Relaxed structures from a DFT study of an In dangling bond (backed by two As and one O) near the interface of HfO2 on In-terminated InAs(001)

They can include metastable forms and reference structures, such as a clean host or a free molecule. Learned potentials proposed many of the starting structures, and made any amorphous part.

A reaction's end (As40FH2Hf42In48O95, net moment 1 μB), relaxed in HSE06:
228
Lattice="12.2171 0 0 0 12.2171 0 -0.5656 0.4822 28.2393" pbc="T T T"
O 0.901 0.746 0.048
In 5.916 3.284 0.227
In 12.05 2.757 0.251
In 8.613 6.879 0.429
In 9.308 11.889 0.449
In 2.874 0.106 0.738
In 2.737 6.541 0.784
As 10.652 7.969 1.627
As 1.198 4.634 1.727
As 7.37 4.904 1.738
As 10.372 1.614 1.848
As 7.353 10.792 1.779
As 4.558 1.691 1.925
As 4.517 8.04 1.877
As 1.304 10.706 2.041
In 11.881 6.224 3.21
In 8.997 9.284 3.246
In 2.877 3.236 3.254
In 8.849 3.281 3.274
In 5.952 0.108 3.422
In 11.983 0.134 3.373
In 5.872 6.337 3.372
In 2.876 9.276 3.516
As 1.329 1.715 4.809
As 10.42 4.732 4.826
As 4.315 4.785 4.841
As 1.24 7.68 4.834
As 7.422 1.72 4.883
As 7.458 7.831 4.852
As 10.409 10.842 4.859
As 4.395 10.861 4.967
In 12.001 3.216 6.331
In 11.957 9.277 6.319
In 2.803 0.19 6.381
In 8.925 0.161 6.395
In 5.836 3.239 6.351
In 2.77 6.24 6.405
In 8.919 6.267 6.366
In 5.928 9.315 6.424
As 1.274 10.811 7.837
As 4.297 1.739 7.906
As 10.481 1.683 7.868
As 1.23 4.755 7.945
As 7.346 4.782 7.874
As 4.332 7.788 7.879
As 10.442 7.78 7.901
As 7.432 10.845 7.965
In 8.938 3.26 9.303
In 5.817 0.169 9.376
In 5.824 6.287 9.434
In 2.785 9.298 9.387
In 11.953 12.298 9.366
In 2.773 3.248 9.455
In 11.944 6.309 9.487
In 8.932 9.258 9.479
As 7.396 1.748 10.775
As 1.194 1.666 10.873
As 10.348 4.786 10.941
As 4.308 10.822 10.886
As 4.25 4.845 10.983
As 1.27 7.843 11.018
As 7.354 7.757 11.024
As 10.573 10.693 10.976
In 8.93 12.331 12.132
In 5.953 3.346 12.296
In 2.728 12.341 12.334
In 11.857 3.186 12.365
In 5.739 9.261 12.481
In 8.854 6.239 12.601
In 2.72 6.337 12.615
In -0.084 9.343 12.756
As 4.327 1.786 13.567
As 7.243 11.072 13.669
As 10.18 1.679 13.757
As 1.161 4.612 13.982
As 7.296 4.678 14.145
As 10.528 7.605 14.14
As 4.197 7.936 14.178
As 1.442 11.045 14.196
H 8.13 10.293 14.646
In 5.649 0.307 15.166
In 3.003 3.246 15.215
In 11.804 0.43 15.316
In 8.494 2.705 15.524
In 11.469 5.524 15.509
In 5.571 6.133 15.489
In 3.154 9.741 15.946
In 9.538 9.231 16.035
O 10.049 4.116 16.14
O 3.897 4.937 16.062
O 11.145 10.821 16.101
O 4.822 11.004 16.234
O 6.652 1.72 16.424
O 2.701 1.773 16.575
F 6.965 9.433 16.688
O -0.15 1.979 16.799
O 9.409 1.695 17.208
O 1.571 9.269 17.334
O 5.65 6.321 17.637
O 8.468 6.632 17.647
O 10.853 8.387 17.587
O 11.787 5.377 17.682
Hf 10.711 3.214 17.834
O 4.144 9.036 17.791
Hf -0.213 10.197 17.798
Hf 1.477 1.73 18.03
Hf 3.888 5.304 18.076
Hf 5.746 10.308 18.054
Hf 5.875 1.848 18.3
O 4.704 3.378 18.313
O 0.815 11.964 18.323
Hf 10.252 6.699 18.549
O 5.014 12.302 18.476
O 2.293 3.927 18.552
O 7.587 11.375 18.595
O 2.308 6.544 18.692
O 10.134 10.876 18.651
Hf 9.105 0.482 18.832
Hf 7.097 6.825 18.996
O 9.756 4.612 19.146
Hf 2.626 8.685 19.091
O 0.123 3.098 19.199
O 6.905 8.856 19.22
O 7.592 2.045 19.279
Hf 0.799 5.17 19.438
O 2.645 1.315 19.654
O 10.053 2.138 19.652
O 0.495 9.629 19.713
O 2.921 10.608 19.746
Hf 8.633 9.976 19.814
O 9.066 7.766 19.907
O 11.793 6.873 19.973
O 4.375 5.133 20.051
O 7.265 5.101 20.084
Hf 3.503 3.229 20.231
O 4.351 7.911 20.18
O 5.368 10.46 20.194
Hf 8.486 3.518 20.342
O 5.085 1.909 20.416
Hf 1.266 11.51 20.448
Hf 4.299 12.119 20.41
O 11.765 12.525 20.601
O 9.038 11.866 20.786
O 2.16 4.911 20.989
Hf 11.557 2.376 21.115
O 1.862 7.86 21.12
Hf -0.03 8.423 21.288
O 10.249 9.537 21.284
O -0.271 4.538 21.401
Hf 3.489 6.52 21.427
O 6.909 7.303 21.547
Hf 5.661 8.922 21.451
O 1.245 2.521 21.838
O 7.712 9.775 21.755
O 2.698 12.19 21.813
O 5.845 12.355 21.89
O 9.749 3.238 21.997
O 6.996 3.298 22.023
Hf 8.901 7.938 22.046
O 8.906 5.838 22.062
Hf 10.603 11.511 22.12
O 0.434 10.459 22.195
O 3.753 2.906 22.268
Hf 6.922 5.317 22.355
O 5.012 5.595 22.528
Hf 5.535 1.96 22.586
O 11.188 1.175 22.721
O 10.886 7.437 22.669
Hf 10.587 5.088 22.829
O 4.266 8.059 22.763
Hf 1.443 4.466 22.882
Hf 2.356 1.456 23.223
O 5.595 10.118 23.206
Hf 7.164 11.412 23.179
O 2.746 5.891 23.315
O 9.059 12.24 23.46
O 0.11 5.62 23.843
Hf 9.851 1.944 24.004
O 8.638 8.05 24.006
O 4.114 1.056 24.095
O 6.724 1.078 24.082
O 11.103 3.512 24.149
O 10.873 10.623 24.074
O 1.914 3.164 24.32
O 1.048 0.427 24.356
O 6.889 5.351 24.362
Hf 4.538 6.156 24.431
Hf 0.753 10.598 24.403
Hf 4.294 9.258 24.536
O 9.858 5.74 24.7
O 0.407 8.591 24.715
O 2.772 10.585 24.709
Hf 10.618 7.834 24.823
O 8.403 3.028 24.905
O 7.761 10.526 24.979
O 5.78 7.827 25.062
O 3.211 7.662 25.259
O 4.154 4.553 25.422
O 10.659 0.948 25.541
Hf 11.611 4.816 25.727
Hf 7.499 8.573 25.738
Hf 9.617 11.205 25.66
Hf 8.281 4.873 25.898
Hf 7.014 1.827 25.956
Hf 3.923 12.247 25.998
Hf 1.376 7.379 26.115
O 9.72 9.137 26.056
O 5.051 10.434 26.057
O 1.4 5.349 26.188
Hf 0.368 1.016 26.3
Hf 2.563 3.679 26.292
O 11.56 6.823 26.259
O 0.267 11.124 26.346
O 2.448 1.452 26.495
O 0.294 3.135 26.584
O 8.11 6.751 26.642
O 8.235 0.497 26.652
O 5.301 1.24 26.686
O 6.922 3.638 26.983
O 10.059 4.339 26.979
H 2.898 6.727 27.44
O 6.922 8.889 27.674
O 10.1 11.18 27.676
O 1.011 8.457 27.759
O 3.512 11.493 27.861
O 3.409 4.072 27.984
In -0.387 10.033 28.186
In 5.182 10.106 28.211

A reaction's end (As40FHHf42In48O95), relaxed in HSE06:
227
Lattice="12.2171 0 0 0 12.2171 0 -0.5656 0.4822 28.2393" pbc="T T T"
O 0.925 0.743 0.045
In 5.919 3.28 0.229
In 12.074 2.754 0.258
In 8.62 6.887 0.42
In 9.319 11.885 0.443
In 2.884 0.099 0.752
In 2.753 6.542 0.777
As 10.665 7.967 1.629
As 1.224 4.632 1.739
As 7.389 4.899 1.734
As 10.393 1.605 1.849
As 7.374 10.783 1.787
As 4.575 1.685 1.936
As 4.538 8.034 1.875
As 1.317 10.694 2.05
In 11.905 6.226 3.219
In 2.903 3.234 3.277
In 8.874 3.279 3.277
In 9.024 9.279 3.268
In 5.983 0.107 3.433
In 12.005 0.13 3.387
In 5.899 6.333 3.378
In 2.905 9.271 3.522
As 1.36 1.703 4.83
As 10.45 4.724 4.835
As 1.276 7.674 4.848
As 7.46 1.714 4.897
As 4.353 4.779 4.863
As 7.488 7.815 4.872
As 10.449 10.833 4.886
As 4.431 10.85 4.977
In 12.032 3.211 6.348
In 2.846 0.179 6.401
In 8.962 0.154 6.421
In 5.88 3.231 6.377
In 2.808 6.239 6.428
In 8.952 6.249 6.392
In 5.964 9.307 6.447
In 12.016 9.278 6.352
As 4.346 1.722 7.93
As 10.529 1.673 7.897
As 7.396 4.756 7.92
As 4.374 7.778 7.914
As 10.488 7.772 7.91
As 1.354 10.793 7.887
As 1.27 4.744 7.964
As 7.472 10.833 7.989
In 8.982 3.224 9.363
In 12.02 12.295 9.391
In 5.858 12.367 9.416
In 2.819 3.235 9.472
In 5.87 6.278 9.469
In 11.991 6.31 9.502
In 2.877 9.296 9.47
In 8.991 9.25 9.498
As 7.451 1.687 10.837
As 1.265 1.651 10.912
As 4.294 4.823 11.011
As 10.397 4.791 10.966
As 7.4 7.767 11.043
As 10.631 10.696 10.986
As 4.425 10.797 10.997
As 1.314 7.835 11.057
In 8.945 12.234 12.226
In 5.981 3.3 12.314
In 11.918 3.192 12.374
In 2.802 12.33 12.387
In 8.884 6.245 12.609
In 2.787 6.341 12.642
In 5.961 9.324 12.638
In -0.056 9.342 12.774
As 4.474 1.673 13.647
As 10.209 1.7 13.731
As 1.228 4.598 13.999
As 7.723 10.786 14.007
As 7.318 4.674 14.141
As 10.522 7.634 14.185
As 4.272 7.955 14.188
As 1.466 11.05 14.244
In 5.959 12.369 15.114
In 3.081 3.18 15.206
In 11.795 0.45 15.311
In 8.516 2.71 15.51
In 11.508 5.524 15.5
In 5.585 6.105 15.493
In 9.418 9.429 15.785
O 3.915 4.904 16.049
In 3.208 9.75 15.953
O 10.06 4.136 16.12
O 11.016 10.848 16.066
O 5.042 10.875 16.194
O 6.689 1.695 16.428
O 2.664 1.74 16.565
O -0.178 2.003 16.788
F 7.496 9.503 16.815
O 9.403 1.713 17.216
O 1.539 9.265 17.315
O 10.673 8.463 17.489
O 5.613 6.33 17.644
O 11.765 5.417 17.666
O 8.401 6.58 17.656
Hf 10.685 3.243 17.829
O 4.152 9.075 17.794
Hf -0.273 10.18 17.754
Hf 1.437 1.732 18.01
Hf 3.866 5.282 18.06
Hf 5.799 10.326 18.077
Hf 5.857 1.824 18.274
O 4.679 3.35 18.289
O 0.756 11.958 18.271
O 4.977 12.273 18.448
O 2.265 3.92 18.54
Hf 10.204 6.747 18.482
O 10.106 10.914 18.64
O 7.552 11.422 18.644
O 2.295 6.541 18.66
Hf 9.091 0.514 18.849
Hf 7.055 6.813 19.015
O 9.726 4.628 19.131
Hf 2.609 8.685 19.062
O 0.091 3.125 19.19
O 6.881 8.862 19.212
O 7.563 2.06 19.279
Hf 0.768 5.193 19.42
O 2.594 1.287 19.636
O 10.03 2.16 19.661
O 0.424 9.645 19.671
O 2.879 10.597 19.734
Hf 8.637 9.982 19.798
O 11.758 6.904 19.919
O 9.043 7.776 19.885
O 4.348 5.11 20.035
O 7.226 5.095 20.092
Hf 3.466 3.217 20.218
O 4.343 7.899 20.158
O 5.332 10.456 20.174
Hf 8.468 3.532 20.337
O 5.043 1.89 20.394
Hf 1.228 11.523 20.405
Hf 4.259 12.112 20.395
O 11.739 12.549 20.581
O 9.026 11.87 20.798
O 2.131 4.929 20.972
Hf 11.54 2.396 21.108
O 1.841 7.872 21.072
Hf -0.057 8.432 21.252
O 10.228 9.544 21.268
O -0.292 4.56 21.391
Hf 3.471 6.521 21.405
Hf 5.643 8.923 21.437
O 6.892 7.303 21.526
O 7.694 9.775 21.731
O 1.237 2.539 21.813
O 2.665 12.192 21.795
O 5.827 12.346 21.869
O 9.733 3.249 21.998
O 6.972 3.295 22.021
Hf 8.883 7.939 22.028
O 8.885 5.841 22.051
Hf 10.597 11.522 22.114
O 0.413 10.467 22.165
O 3.738 2.911 22.252
Hf 6.903 5.312 22.355
O 4.996 5.609 22.512
Hf 5.514 1.95 22.569
O 10.872 7.441 22.644
O 11.183 1.185 22.712
O 4.243 8.072 22.742
Hf 10.568 5.097 22.823
Hf 1.423 4.481 22.87
Hf 2.336 1.463 23.206
O 5.59 10.119 23.194
Hf 7.159 11.414 23.155
O 2.728 5.905 23.296
O 9.055 12.244 23.466
O 0.093 5.633 23.837
Hf 9.852 1.949 24.005
O 8.627 8.053 23.988
O 4.098 1.058 24.071
O 6.71 1.074 24.065
O 11.1 3.52 24.141
O 10.869 10.624 24.064
O 1.034 0.43 24.341
O 1.897 3.173 24.303
O 6.872 5.35 24.359
Hf 4.521 6.164 24.417
Hf 0.748 10.601 24.387
Hf 4.287 9.264 24.523
O 9.844 5.747 24.693
O 0.4 8.595 24.705
O 2.768 10.593 24.693
Hf 10.611 7.838 24.806
O 8.396 3.029 24.896
O 5.77 7.83 25.044
O 7.752 10.527 24.96
O 3.2 7.668 25.247
O 4.137 4.559 25.402
O 10.659 0.949 25.538
Hf 9.607 11.206 25.645
Hf 11.599 4.82 25.723
Hf 7.49 8.575 25.723
Hf 7.009 1.823 25.941
Hf 8.271 4.873 25.897
O 9.707 9.137 26.038
O 5.042 10.433 26.048
Hf 3.914 12.248 25.983
Hf 1.366 7.381 26.108
O 1.389 5.352 26.185
O 11.55 6.83 26.249
Hf 0.37 1.012 26.296
Hf 2.556 3.679 26.278
O 0.28 11.122 26.336
O 2.445 1.457 26.465
O 8.229 0.493 26.646
O 0.285 3.135 26.581
O 8.097 6.753 26.634
O 5.294 1.24 26.665
O 6.916 3.63 26.975
O 10.048 4.345 26.971
H 2.901 6.725 27.428
O 6.926 8.896 27.661
O 10.108 11.179 27.661
O 1.014 8.455 27.756
O 3.515 11.502 27.854
O 3.415 4.056 27.968
In -0.377 10.039 28.182
In 5.189 10.113 28.205

A reaction's end (As40FH2Hf42In48O95, net moment 1 μB), relaxed in r2SCAN:
228
Lattice="12.2171 0 0 0 12.2171 0 -0.5656 0.4822 28.2393" pbc="T T T"
O 0.869 0.737 0.041
In 12.032 2.76 0.246
In 5.897 3.261 0.217
In 8.618 6.882 0.414
In 9.285 11.904 0.455
In 2.859 0.112 0.724
In 2.759 6.523 0.763
As 10.668 7.96 1.609
As 1.207 4.629 1.712
As 7.373 4.897 1.711
As 7.352 10.784 1.787
As 10.367 1.618 1.853
As 4.562 1.674 1.926
As 4.53 8.03 1.865
As 1.307 10.689 2.026
In 11.906 6.224 3.209
In 9.026 9.283 3.247
In 2.892 3.239 3.251
In 8.853 3.294 3.275
In 5.969 0.106 3.437
In 12.001 0.131 3.365
In 5.899 6.336 3.367
In 2.896 9.277 3.508
As 1.354 1.707 4.807
As 10.442 4.731 4.826
As 4.345 4.781 4.841
As 1.271 7.676 4.835
As 7.447 1.721 4.892
As 7.493 7.82 4.853
As 10.444 10.838 4.867
As 4.418 10.85 4.976
In 12.03 3.215 6.332
In 12.007 9.281 6.337
In 2.832 0.187 6.394
In 8.959 0.16 6.407
In 5.868 3.242 6.37
In 2.808 6.242 6.414
In 8.947 6.256 6.386
In 5.973 9.315 6.431
As 4.337 1.729 7.919
As 10.528 1.675 7.881
As 1.267 4.75 7.948
As 7.389 4.764 7.912
As 4.389 7.777 7.888
As 10.481 7.78 7.902
As 1.339 10.797 7.874
As 7.475 10.842 7.98
In 8.984 3.228 9.347
In 5.863 0.168 9.403
In 2.888 9.298 9.43
In 12.003 12.294 9.388
In 2.816 3.248 9.463
In 5.877 6.293 9.471
In 11.989 6.314 9.489
In 8.987 9.256 9.499
As 7.45 1.707 10.833
As 1.256 1.66 10.893
As 4.292 4.837 11.003
As 10.396 4.792 10.951
As 1.34 7.832 11.013
As 10.613 10.707 10.997
As 4.424 10.803 10.96
As 7.398 7.783 11.056
In 8.901 12.226 12.249
In 5.997 3.339 12.312
In 2.826 12.356 12.349
In 11.906 3.187 12.368
In 2.766 6.329 12.64
In 8.916 6.269 12.609
In 5.934 9.347 12.638
In 0.003 9.363 12.724
As 4.479 1.705 13.629
As 10.2 1.695 13.733
As 1.239 4.562 14.005
As 7.676 10.784 14.047
As 10.657 7.605 14.11
As 7.323 4.719 14.151
As 4.234 7.957 14.177
As 1.501 11.078 14.205
In 5.921 12.391 15.12
In 3.097 3.174 15.226
In 11.843 0.469 15.286
In 8.506 2.736 15.498
In 11.541 5.516 15.508
In 5.57 6.142 15.506
In 9.613 9.35 15.798
In 3.185 9.758 15.941
O 11.16 10.829 16.046
O 10.067 4.142 16.131
O 3.903 4.919 16.071
O 4.945 10.969 16.257
O 6.668 1.727 16.435
H 7.509 8.932 16.361
F 6.542 8.833 16.49
O 2.734 1.73 16.616
O -0.138 2.014 16.786
O 9.417 1.702 17.179
O 1.557 9.265 17.323
O 10.843 8.397 17.548
O 11.783 5.386 17.689
O 5.613 6.319 17.671
O 8.421 6.6 17.652
Hf 10.701 3.227 17.826
O 4.11 9.051 17.812
Hf -0.232 10.182 17.771
Hf 1.465 1.727 18.03
Hf 3.859 5.296 18.078
Hf 5.665 10.345 18.14
Hf 5.833 1.834 18.268
O 4.679 3.371 18.314
O 0.796 11.962 18.298
O 7.555 11.345 18.449
Hf 10.23 6.73 18.502
O 4.944 12.297 18.511
O 2.264 3.92 18.559
O 10.121 10.894 18.611
O 2.285 6.548 18.703
Hf 9.069 0.489 18.778
Hf 7.063 6.817 19.014
O 9.731 4.606 19.14
Hf 2.577 8.682 19.091
O 6.918 8.89 19.09
O 0.096 3.101 19.204
O 7.547 2.019 19.266
Hf 0.758 5.174 19.445
O 10.023 2.123 19.636
O 2.6 1.292 19.681
O 0.468 9.632 19.693
Hf 8.633 9.969 19.756
O 2.9 10.601 19.763
O 9.044 7.78 19.883
O 11.758 6.89 19.961
O 4.354 5.122 20.06
O 7.234 5.079 20.081
Hf 3.461 3.231 20.248
O 4.34 7.916 20.18
O 5.345 10.463 20.215
Hf 8.46 3.5 20.319
O 5.042 1.915 20.435
Hf 1.237 11.523 20.428
Hf 4.253 12.134 20.454
O 11.727 12.529 20.572
O 8.985 11.861 20.727
O 2.131 4.928 20.993
Hf 11.533 2.383 21.1
O 1.838 7.868 21.124
Hf -0.057 8.429 21.279
O 10.227 9.552 21.251
O -0.299 4.554 21.384
Hf 3.463 6.521 21.419
O 6.88 7.308 21.482
Hf 5.624 8.918 21.481
O 7.681 9.778 21.719
O 1.234 2.534 21.813
O 2.659 12.184 21.837
O 5.81 12.358 21.897
O 9.722 3.242 21.982
O 6.975 3.291 22.029
Hf 8.877 7.961 22.026
O 8.877 5.86 22.052
Hf 10.565 11.525 22.084
O 0.406 10.471 22.177
O 3.727 2.941 22.29
Hf 6.903 5.31 22.337
O 4.998 5.619 22.517
Hf 5.504 1.976 22.593
O 11.192 1.179 22.71
O 10.857 7.451 22.652
Hf 10.561 5.105 22.81
O 4.232 8.071 22.768
Hf 1.416 4.481 22.886
Hf 2.318 1.47 23.226
O 5.58 10.12 23.22
Hf 7.148 11.423 23.167
O 2.732 5.891 23.322
O 9.028 12.279 23.393
O 0.085 5.651 23.833
Hf 9.832 1.957 23.977
O 8.606 8.067 23.986
O 10.835 10.643 24.044
O 4.082 1.067 24.093
O 6.692 1.073 24.088
O 11.097 3.523 24.123
O 1.875 3.173 24.322
O 6.856 5.359 24.35
O 1.02 0.434 24.353
Hf 4.533 6.152 24.432
Hf 0.72 10.602 24.374
Hf 4.265 9.266 24.546
O 9.831 5.747 24.682
O 0.383 8.594 24.694
O 2.741 10.587 24.714
Hf 10.594 7.835 24.813
O 8.383 3.04 24.879
O 7.763 10.548 24.964
O 5.764 7.829 25.062
O 3.196 7.66 25.253
O 4.14 4.542 25.419
O 10.631 0.964 25.525
Hf 11.588 4.819 25.716
Hf 7.475 8.597 25.725
Hf 9.617 11.217 25.667
Hf 7.002 1.837 25.947
Hf 8.258 4.884 25.887
O 9.719 9.146 26.05
O 5.055 10.449 26.043
Hf 3.915 12.26 25.992
Hf 1.357 7.38 26.098
O 1.378 5.349 26.181
Hf 0.337 1.014 26.294
Hf 2.54 3.676 26.293
O 11.533 6.827 26.257
O 0.202 11.118 26.32
O 2.425 1.449 26.502
O 8.217 0.503 26.644
O 0.267 3.133 26.57
O 8.101 6.771 26.611
O 5.279 1.272 26.689
O 6.91 3.653 26.967
O 10.031 4.346 26.963
H 2.899 6.726 27.408
O 1.02 8.461 27.739
O 6.927 8.91 27.664
O 10.078 11.189 27.679
O 3.498 11.489 27.846
O 3.376 4.079 27.989
In -0.411 10.015 28.173
In 5.174 10.109 28.211

A reaction's end (As40FH2Hf42In48O95, net moment 1 μB), relaxed in r2SCAN:
228
Lattice="12.2171 0 0 0 12.2171 0 -0.5656 0.4822 28.2393" pbc="T T T"
O 0.87 0.737 0.044
In 12.035 2.75 0.242
In 5.908 3.25 0.208
In 8.616 6.871 0.426
In 9.295 11.901 0.443
In 2.867 0.106 0.711
In 2.76 6.522 0.767
As 10.662 7.963 1.607
As 1.198 4.629 1.702
As 7.361 4.893 1.716
As 10.359 1.618 1.848
As 7.348 10.791 1.771
As 4.557 1.673 1.921
As 4.524 8.036 1.869
As 1.302 10.693 2.017
In 2.877 3.235 3.235
In 11.891 6.219 3.197
In 9.005 9.285 3.23
In 8.839 3.286 3.27
In 5.954 0.098 3.425
In 11.987 0.127 3.353
In 5.88 6.332 3.364
In 2.875 9.273 3.504
As 1.33 1.713 4.795
As 10.421 4.733 4.818
As 4.314 4.782 4.83
As 1.242 7.676 4.828
As 7.466 7.832 4.842
As 7.42 1.72 4.883
As 10.413 10.841 4.851
As 4.392 10.854 4.967
In 12.002 3.214 6.323
In 11.958 9.275 6.315
In 2.799 0.189 6.377
In 8.928 0.159 6.392
In 5.832 3.239 6.351
In 2.772 6.236 6.403
In 8.923 6.268 6.364
In 5.932 9.311 6.422
As 1.276 10.807 7.838
As 4.293 1.738 7.906
As 10.485 1.682 7.866
As 1.228 4.753 7.945
As 7.345 4.785 7.872
As 4.332 7.787 7.879
As 10.445 7.781 7.902
As 7.434 10.844 7.967
In 8.941 3.263 9.302
In 5.816 0.169 9.378
In 5.824 6.29 9.438
In 2.786 9.294 9.397
In 11.955 12.295 9.369
In 2.771 3.247 9.46
In 11.949 6.313 9.493
In 8.934 9.258 9.485
As 7.395 1.752 10.777
As 1.193 1.665 10.88
As 10.349 4.789 10.946
As 4.313 10.82 10.896
As 4.248 4.847 10.988
As 1.268 7.846 11.037
As 7.354 7.759 11.032
As 10.578 10.69 10.984
In 8.932 12.331 12.132
In 5.957 3.356 12.301
In 2.73 12.341 12.342
In 11.859 3.19 12.375
In 5.748 9.265 12.501
In 8.859 6.245 12.61
In 2.718 6.331 12.63
In -0.091 9.346 12.784
As 4.327 1.795 13.572
As 7.26 11.075 13.691
As 10.177 1.685 13.761
As 1.154 4.612 14.007
As 7.299 4.685 14.157
As 10.502 7.626 14.17
As 4.193 7.94 14.188
As 1.444 11.056 14.215
H 8.162 10.31 14.682
In 5.648 0.315 15.171
In 3.003 3.244 15.233
In 11.795 0.436 15.33
In 8.487 2.702 15.531
In 11.452 5.536 15.522
In 5.579 6.148 15.5
In 3.151 9.742 15.949
O 3.894 4.948 16.07
In 9.488 9.244 16.072
O 11.125 10.819 16.105
O 10.028 4.121 16.162
O 4.84 10.99 16.235
O 6.659 1.728 16.435
O 2.734 1.75 16.593
F 6.967 9.394 16.694
O -0.136 2.011 16.791
O 9.427 1.671 17.206
O 1.563 9.251 17.336
O 8.46 6.63 17.647
O 10.844 8.383 17.591
O 11.786 5.371 17.693
O 5.641 6.332 17.653
Hf 10.711 3.21 17.843
O 4.145 9.03 17.797
Hf -0.215 10.192 17.794
Hf 1.481 1.728 18.028
Hf 3.883 5.307 18.082
Hf 5.748 10.303 18.054
Hf 5.87 1.851 18.303
O 4.699 3.38 18.306
O 0.811 11.963 18.302
O 5.008 12.301 18.473
O 2.287 3.923 18.55
Hf 10.248 6.696 18.556
O 7.585 11.368 18.586
O 2.302 6.543 18.703
O 10.137 10.869 18.662
Hf 9.107 0.476 18.835
Hf 7.09 6.819 19.005
Hf 2.621 8.678 19.094
O 0.122 3.092 19.207
O 9.756 4.615 19.162
O 6.905 8.853 19.227
O 7.589 2.04 19.285
Hf 0.788 5.165 19.445
O 2.633 1.298 19.661
O 10.05 2.136 19.657
O 0.491 9.63 19.714
O 2.919 10.607 19.736
Hf 8.633 9.97 19.817
O 9.068 7.762 19.913
O 11.795 6.88 19.978
O 4.377 5.123 20.059
O 7.254 5.09 20.084
Hf 3.487 3.227 20.241
O 4.357 7.9 20.174
O 5.366 10.456 20.192
Hf 8.484 3.513 20.35
O 5.075 1.915 20.419
Hf 1.268 11.516 20.443
Hf 4.298 12.116 20.409
O 11.756 12.523 20.582
O 9.023 11.867 20.797
O 2.157 4.918 20.995
Hf 11.56 2.373 21.115
O 1.869 7.866 21.134
Hf -0.026 8.423 21.294
O 10.254 9.539 21.287
O -0.273 4.54 21.395
Hf 3.491 6.517 21.429
Hf 5.662 8.918 21.449
O 6.909 7.297 21.546
O 1.262 2.522 21.815
O 7.715 9.771 21.756
O 2.704 12.181 21.82
O 5.852 12.356 21.876
O 9.75 3.227 22.008
O 6.999 3.291 22.031
Hf 8.905 7.936 22.049
O 8.908 5.831 22.057
Hf 10.605 11.511 22.117
O 0.443 10.47 22.195
O 3.754 2.925 22.279
Hf 6.922 5.311 22.358
O 5.012 5.591 22.529
Hf 5.532 1.963 22.583
O 11.218 1.17 22.727
O 10.887 7.431 22.666
Hf 10.592 5.09 22.827
O 4.268 8.061 22.759
Hf 1.446 4.469 22.891
Hf 2.353 1.454 23.218
O 5.599 10.126 23.2
Hf 7.175 11.415 23.159
O 2.752 5.887 23.331
O 9.066 12.254 23.455
O 0.117 5.635 23.846
Hf 9.856 1.952 23.991
O 8.638 8.046 24.009
O 4.113 1.056 24.093
O 6.72 1.074 24.078
O 11.128 3.511 24.143
O 10.873 10.621 24.065
O 1.915 3.16 24.321
O 1.054 0.427 24.356
O 6.879 5.356 24.367
Hf 4.554 6.146 24.44
Hf 0.759 10.594 24.392
Hf 4.301 9.261 24.529
O 9.86 5.738 24.697
O 0.415 8.585 24.698
O 2.777 10.582 24.71
Hf 10.623 7.832 24.826
O 8.407 3.039 24.885
O 7.773 10.529 24.964
O 5.79 7.826 25.061
O 3.224 7.661 25.253
O 4.167 4.539 25.433
O 10.658 0.96 25.539
Hf 11.619 4.816 25.727
Hf 7.499 8.586 25.734
Hf 9.624 11.213 25.653
Hf 7.015 1.835 25.939
Hf 8.285 4.878 25.898
O 5.078 10.446 26.039
Hf 3.936 12.249 25.99
Hf 1.389 7.376 26.102
O 9.742 9.144 26.06
O 1.409 5.346 26.185
Hf 0.36 1.01 26.296
Hf 2.561 3.668 26.297
O 11.562 6.823 26.267
O 0.252 11.117 26.334
O 2.449 1.442 26.517
O 8.229 0.5 26.633
O 0.301 3.132 26.575
O 8.122 6.76 26.627
O 5.295 1.268 26.69
O 6.931 3.646 26.973
O 10.059 4.334 26.975
H 2.921 6.728 27.419
O 1.036 8.459 27.74
O 6.932 8.896 27.67
O 10.093 11.193 27.67
O 3.51 11.477 27.843
O 3.386 4.077 27.997
In -0.404 10.01 28.164
In 5.18 10.099 28.203
